Relaxed surfaces of ZrPb2ThO6 (P4bm)

Miller indices refer to the conventional cell with roughly a = 5.5 Å, c = 11.1 Å. A slab's termination, or an adsorbate's site, needn't be the most stable one. Unless it was free, the lattice is the bulk crystal's, which may come from another functional.

A (001) slab (12 O, 4 Pb, 2 Th and 2 Zr atoms), relaxed in r2SCAN with the first 8 atoms held:
20
Lattice="5.545 0 0 0 5.545 0 0 0 23.3394" pbc="T T F"
Th 0 0 10.423
Th 2.772 2.772 10.423
O 3.859 1.086 11.775
O 1.086 1.686 11.775
O 4.459 3.859 11.775
O 1.686 4.459 11.775
Zr 2.772 0 13.098
Zr 0 2.772 13.098
Pb 2.772 0 7.809
Pb 0 2.772 7.809
O 1.429 1.344 9.024
O 4.201 1.429 9.024
O 1.344 4.116 9.024
O 4.116 4.201 9.024
O 1.621 1.151 14.354
O 4.394 1.621 14.354
O 1.151 3.924 14.354
O 3.924 4.394 14.354
Pb 0 0 15.532
Pb 2.772 2.772 15.532

A (100) slab (24 O, 8 Pb, 4 Th and 4 Zr atoms), relaxed in r2SCAN with the first 14 atoms held:
40
Lattice="5.545 0 0 0 10.7691 0 0 0 26.6315" pbc="T T F"
Zr 0 0.071 11.929
Pb 2.772 2.502 11.929
Pb 0 5.551 11.929
Th 2.772 8.164 11.929
O 1.086 9.517 13.016
O 4.391 1.321 13.084
O 4.198 6.763 13.276
O 1.426 6.763 13.355
O 1.618 1.321 13.548
O 3.859 9.517 13.616
Zr 2.772 0.071 14.702
Pb 0 2.502 14.702
Pb 2.772 5.551 14.702
Th 0 8.164 14.702
O 1.192 7.316 7.864
O 3.7 9.697 8.135
O 0.92 0.219 8.312
Pb 0.095 2.161 8.87
Pb 2.364 5.916 8.949
Th 5.444 8.583 9.003
Zr 2.651 10.758 9.333
O 3.687 1.679 9.867
O 3.95 7.106 10.142
O 1.471 9.533 10.484
O 1.188 6.829 10.659
O 1.037 1.46 10.842
O 4.199 9.849 10.825
O 3.809 1.46 15.79
O 1.426 9.849 15.806
O 3.961 6.829 15.973
O 4.243 9.533 16.147
O 1.177 7.106 16.489
O 0.915 1.679 16.765
Zr 5.424 10.758 17.298
Th 2.672 8.583 17.629
Pb 5.137 5.916 17.683
Pb 2.868 2.161 17.762
O 3.693 0.219 18.319
O 0.927 9.697 18.497
O 3.964 7.316 18.767

A (113) slab (48 O, 16 Pb, 8 Th and 8 Zr atoms), relaxed in r2SCAN with the first 31 atoms held:
80
Lattice="7.8418 0 0 3.9209 15.9479 0 0 0 26.206" pbc="T T F"
O 4.345 2.088 11.202
O 7.418 2.088 11.202
Th 3.921 15.677 11.528
Th 7.842 15.677 11.528
O 1.96 5.514 11.555
O 3.865 13.285 11.819
O 7.897 13.285 11.819
O 5.881 5.031 11.998
O 1.96 0.955 12.24
Zr 1.96 2.982 12.178
Zr 5.881 2.982 12.178
Pb 3.921 6.069 12.647
Pb 7.842 6.069 12.647
O 5.881 0.329 12.813
O 3.593 3.827 13.101
O 8.17 3.827 13.101
O 5.881 11.88 13.105
O 9.802 11.798 13.18
Pb 5.881 9.575 13.573
Pb 9.802 9.575 13.573
O 4.345 15.144 13.85
O 7.418 15.144 13.85
O 5.881 2.622 14.203
Th 3.921 12.785 14.176
Th 7.842 12.785 14.176
O 3.976 10.393 14.467
O 7.786 10.393 14.467
O 1.96 2.139 14.646
Zr 1.96 0.09 14.826
Zr 5.881 0.09 14.826
O 9.802 14.011 14.887
O 1.96 1.854 7.829
O 5.881 1.756 7.855
Pb 5.881 15.522 8.153
Pb 9.802 15.457 8.202
O 5.881 7.147 8.263
O 3.695 4.893 8.715
O 8.068 4.893 8.715
O 1.96 7.395 8.768
Th 3.947 2.573 8.874
Th 7.816 2.573 8.874
Pb 4.012 8.323 8.977
Pb 7.751 8.323 8.977
O 3.874 0.244 9.163
O 7.888 0.244 9.163
Zr 1.96 5.474 9.528
O 5.881 3.691 9.735
Zr 5.881 5.688 9.704
O 1.96 3.278 10.158
O 9.802 14.785 10.431
O 5.881 14.714 10.527
O 4.334 6.826 10.552
O 7.429 6.826 10.552
Pb 5.881 12.507 10.905
Pb 9.802 12.508 10.893
Pb 3.926 3.14 15.325
Pb 7.837 3.14 15.325
O 5.881 13.406 15.402
O 4.25 0.928 15.752
O 7.513 0.928 15.752
O 9.802 9.003 15.922
O 5.881 8.945 15.971
O 3.526 12.312 16.361
O 8.236 12.312 16.361
Th 3.896 10.114 16.908
Th 7.867 10.114 16.908
O 5.881 15.622 16.851
Pb 1.96 7.072 17.072
Pb 5.881 7.068 17.101
Zr 9.802 13.128 17.326
O 9.802 15.197 17.301
Zr 5.881 13.317 17.426
O 5.881 11.234 17.642
O 3.897 7.99 17.848
O 7.865 7.99 17.848
Pb 3.935 0.178 18.03
Pb 7.828 0.178 18.03
O 9.802 11.058 17.998
O 4.165 13.91 18.303
O 7.598 13.91 18.303

A (112) slab (48 O, 16 Pb, 8 Th and 8 Zr atoms), relaxed in r2SCAN with the first 38 atoms held:
80
Lattice="7.8418 0 0 0 13.3217 0 0 0 27.3914" pbc="T T F"
O 1.96 3.192 11.233
O 5.881 3.127 11.323
O 0.424 6.539 11.314
O 3.497 6.539 11.314
O 1.96 9.581 11.51
Pb 0 10.728 11.939
Pb 3.921 10.728 11.939
Pb 1.96 1.026 12.15
Pb 5.881 1.026 12.15
Th 0 4.292 12.103
Th 3.921 4.292 12.103
Zr 1.96 7.609 12.093
Zr 5.881 7.609 12.093
O 5.881 5.635 12.556
O 4.249 8.62 12.83
O 7.514 8.62 12.83
O 0.056 2.005 12.863
O 3.865 2.005 12.863
O 1.96 5.135 13.242
O 1.96 7.659 14.149
O 5.881 0.884 14.403
O 1.96 0.819 14.493
O 4.345 4.231 14.484
O 7.418 4.231 14.484
O 5.881 7.273 14.679
Pb 0 8.42 15.109
Pb 3.921 8.42 15.109
Th 0 1.984 15.273
Th 3.921 1.984 15.273
Zr 1.96 5.301 15.263
Zr 5.881 5.301 15.263
Pb 1.96 12.039 15.319
Pb 5.881 12.039 15.319
O 1.96 3.327 15.726
O 0.328 6.312 15.999
O 3.593 6.312 15.999
O 3.976 13.019 16.033
O 7.786 13.019 16.033
O 1.96 10.919 7.441
O 5.881 11.258 7.889
Pb 0.086 12.213 7.907
Pb 3.835 12.213 7.907
O 1.96 5.531 8.116
O 5.881 5.621 8.075
O 4.164 8.784 8.323
O 7.598 8.784 8.323
Pb 1.96 3.401 8.92
Pb 5.881 3.448 8.86
Th 0.024 6.548 8.937
Th 3.897 6.548 8.937
Zr 5.881 9.53 9.024
Zr 1.96 9.771 9.135
O 1.96 7.817 9.548
O 3.966 4.319 9.689
O 7.797 4.319 9.689
O 0.399 11.033 9.734
O 3.522 11.033 9.734
O 5.881 7.502 10.062
O 5.881 9.973 11.025
O 5.881 2.841 16.348
O 5.881 5.305 17.328
O 0.393 1.957 17.507
O 3.528 1.957 17.507
O 1.96 11.954 17.745
O 1.96 4.975 17.85
O 5.881 11.906 17.798
Zr 1.96 2.946 18.29
Zr 5.881 3.154 18.351
Pb 0.017 6.034 18.366
Pb 3.904 6.034 18.366
Th 0.025 13.231 18.484
Th 3.896 13.231 18.484
O 5.881 1.162 18.982
O 4.165 3.921 19.083
O 7.598 3.921 19.083
Pb 1.96 10.286 19.258
Pb 5.881 10.285 19.282
O 1.96 1.065 19.363
O 0.022 11.344 19.829
O 3.899 11.344 19.829
